Relaxed crystal structures

NiIrCl5 (Immm), relaxed in r2SCAN+U+rVV10:
{"group": "Immm", "cell": {"a": 4.758, "b": 6.799, "c": 11.812}, "sites": [["Ni", "2a", 0, 0, 0], ["Ir", "2d", 0.5, 0, 0.5], ["Cl", "2c", 0.5, 0.5, 0], ["Cl", "8l", 0, 0.245, 0.1338]]}

NiIrCl5 (C2/m), relaxed in r2SCAN+U+rVV10:
{"group": "C2/m", "cell": {"a": 6.031, "b": 17.403, "c": 6.016, "beta": 108.52}, "sites": [["Ni", "4g", 0, 0.1955, 0], ["Ir", "4g", 0, 0.4002, 0], ["Cl", "4i", 0.7191, 0, 0.2268], ["Cl", "8j", 0.7335, 0.198, 0.2297], ["Cl", "8j", 0.7519, 0.3959, 0.2325]]}

NiIrCl5 (C2/m), relaxed in r2SCAN+U+rVV10:
{"group": "C2/m", "cell": {"a": 6.019, "b": 10.428, "c": 28.634, "beta": 97.7}, "sites": [["Ir", "4g", 0, 0.3334, 0], ["Ir", "8j", 0.8081, 0.3334, 0.1984], ["Ni", "4i", 0.6024, 0, 0.3988], ["Ni", "8j", 0.6022, 0.3334, 0.3988], ["Cl", "4i", 0.6789, 0, 0.046], ["Cl", "8j", 0.2037, 0.1747, 0.0457], ["Cl", "4i", 0.4875, 0, 0.2443], ["Cl", "8j", 0.0119, 0.1749, 0.2442], ["Cl", "4i", 0.1292, 0, 0.1524], ["Cl", "8j", 0.6043, 0.1747, 0.1527], ["Cl", "4i", 0.2986, 0, 0.4456], ["Cl", "8j", 0.7988, 0.1666, 0.4456], ["Cl", "4i", 0.9057, 0, 0.3519], ["Cl", "8j", 0.4059, 0.1667, 0.3522]]}

NiIrCl5 (Fddd), relaxed in r2SCAN+U+rVV10:
{"group": "Fddd", "origin": 2, "cell": {"a": 7.008, "b": 9.823, "c": 34.785}, "sites": [["Ir", "16g", 0.125, 0.125, 0.1749], ["Ni", "16g", 0.125, 0.125, 0.2773], ["Cl", "16e", 0.349, 0.125, 0.125], ["Cl", "32h", 0.1186, 0.3642, 0.177], ["Cl", "32h", 0.3577, 0.1218, 0.224]]}

NiIrCl5 (P-1), relaxed in r2SCAN+U+rVV10:
{"group": "P-1", "cell": {"a": 6.067, "b": 6.531, "c": 8.633, "alpha": 86.48, "beta": 69.76, "gamma": 62.67}, "sites": [["Ni", "2i", 0.1798, 0.4665, 0.2757], ["Ir", "1a", 0, 0, 0], ["Ir", "1b", 0, 0, 0.5], ["Cl", "2i", 0.0708, 0.8259, 0.7418], ["Cl", "2i", 0.0732, 0.2971, 0.8708], ["Cl", "2i", 0.2361, 0.2119, 0.4778], ["Cl", "2i", 0.3722, 0.6633, 0.3448], ["Cl", "2i", 0.4594, 0.7812, 0.9503]]}

ZnIrCl5 (C2/c), no spin, relaxed in r2SCAN+U+rVV10:
{"group": "C2/c", "cell": {"a": 6.439, "b": 11.51, "c": 8.624, "beta": 110.54}, "sites": [["Zn", "4e", 0, 0.2714, 0.25], ["Ir", "4a", 0, 0, 0], ["Cl", "4e", 0, 0.9136, 0.25], ["Cl", "8f", 0.1674, 0.3999, 0.4629], ["Cl", "8f", 0.2061, 0.1607, 0.1389]]}

NiIrCl5 (C2/m), relaxed in r2SCAN+U+rVV10:
{"group": "C2/m", "cell": {"a": 6.019, "b": 86.939, "c": 6.006, "beta": 108.86}, "sites": [["Ir", "4g", 0, 0.48, 0], ["Ir", "4g", 0, 0.04, 0], ["Ir", "4g", 0, 0.0801, 0], ["Ir", "4g", 0, 0.3999, 0], ["Ir", "4g", 0, 0.3599, 0], ["Ni", "4g", 0, 0.1595, 0], ["Ni", "4g", 0, 0.3196, 0], ["Ni", "4g", 0, 0.2001, 0], ["Ni", "4g", 0, 0.2799, 0], ["Ni", "4g", 0, 0.24, 0], ["Cl", "4i", 0.7234, 0, 0.2299], ["Cl", "8j", 0.7483, 0.479, 0.2285], ["Cl", "8j", 0.7482, 0.039, 0.2285], ["Cl", "8j", 0.7234, 0.44, 0.23], ["Cl", "8j", 0.748, 0.0811, 0.2283], ["Cl", "8j", 0.7478, 0.4009, 0.2282], ["Cl", "8j", 0.7215, 0.1202, 0.229], ["Cl", "8j", 0.7515, 0.3592, 0.2317], ["Cl", "8j", 0.7358, 0.1598, 0.2325], ["Cl", "8j", 0.7412, 0.3198, 0.2311], ["Cl", "8j", 0.7423, 0.2001, 0.2345], ["Cl", "8j", 0.7422, 0.2799, 0.2328], ["Cl", "8j", 0.7422, 0.24, 0.2333]]}

NiIrCl5 (P-3), relaxed in r2SCAN+U+rVV10:
{"group": "P-3", "cell": {"a": 6.021, "c": 28.303}, "sites": [["Ir", "2d", "1/3", "2/3", -0.0002], ["Ir", "2c", 0, 0, 0.198], ["Ir", "2d", "1/3", "2/3", 0.8022], ["Ni", "2c", 0, 0, 0.3987], ["Ni", "2d", "1/3", "2/3", 0.3989], ["Ni", "2d", "1/3", "2/3", 0.6013], ["Cl", "6g", 0.3483, -0.0013, 0.0458], ["Cl", "6g", 0.6813, 0.6662, 0.2436], ["Cl", "6g", 0.9844, 0.6674, 0.152], ["Cl", "6g", 0.3334, 0.0004, 0.4456], ["Cl", "6g", 0.6658, -0.0009, 0.3519]]}

NiIrCl5 (C2/c), relaxed in r2SCAN+U+rVV10:
{"group": "C2/c", "cell": {"a": 12.037, "b": 34.776, "c": 6.021, "beta": 109.68}, "sites": [["Ni", "4e", 0, 0.0249, 0.25], ["Ni", "4e", 0, 0.1238, 0.25], ["Ni", "4e", 0, 0.8239, 0.25], ["Ni", "4e", 0, 0.9251, 0.25], ["Ir", "4e", 0, 0.2246, 0.25], ["Ir", "4e", 0, 0.3245, 0.25], ["Ir", "4e", 0, 0.5251, 0.25], ["Ir", "4e", 0, 0.6252, 0.25], ["Cl", "8f", 0.1157, 0.1245, 0.9947], ["Cl", "8f", 0.1142, 0.2744, 0.4757], ["Cl", "8f", 0.1144, 0.3271, 0.0015], ["Cl", "8f", 0.1144, 0.3722, 0.5014], ["Cl", "8f", 0.1145, 0.4249, 0.9772], ["Cl", "8f", 0.1144, 0.4775, 0.5017], ["Cl", "8f", 0.1167, 0.0249, 0.9956], ["Cl", "8f", 0.1165, 0.1756, 0.4896], ["Cl", "8f", 0.1184, 0.0748, 0.4961], ["Cl", "8f", 0.1174, 0.2227, 0.0072]]}
